Relaxed crystal structures

La2Si2Te (R-3m), relaxed in r2SCAN:
{"group": "R-3m", "cell": {"a": 4.249, "c": 25.515}, "sites": [["Te", "3a", 0, 0, 0], ["La", "6c", 0, 0, 0.4194], ["Si", "6c", 0, 0, 0.1693]]}

La2Si2Sb (R-3m), relaxed in r2SCAN:
{"group": "R-3m", "cell": {"a": 4.273, "c": 25.389}, "sites": [["Sb", "3a", 0, 0, 0], ["La", "6c", 0, 0, 0.414], ["Si", "6c", 0, 0, 0.1729]]}

Y2PtSi2 (P63/mmc), relaxed in r2SCAN:
{"group": "P6_3/mmc", "cell": {"a": 4.327, "c": 13.084}, "sites": [["Y", "4f", "1/3", "2/3", 0.1119], ["Pt", "2b", 0, 0, 0.25], ["Si", "2a", 0, 0, 0], ["Si", "2d", "1/3", "2/3", 0.75]]}

La2Si2Te (P-6m2), relaxed in r2SCAN:
{"group": "P-6m2", "cell": {"a": 4.232, "c": 8.598}, "sites": [["La", "2g", 0, 0, 0.2594], ["Te", "1c", "1/3", "2/3", 0], ["Si", "1d", "1/3", "2/3", 0.5], ["Si", "1f", "2/3", "1/3", 0.5]]}

Gd2Si2Te (R-3m), relaxed in r2SCAN:
{"group": "R-3m", "cell": {"a": 4.14, "c": 23.919}, "sites": [["Te", "3a", 0, 0, 0], ["Gd", "6c", 0, 0, 0.4203], ["Si", "6c", 0, 0, 0.1704]]}
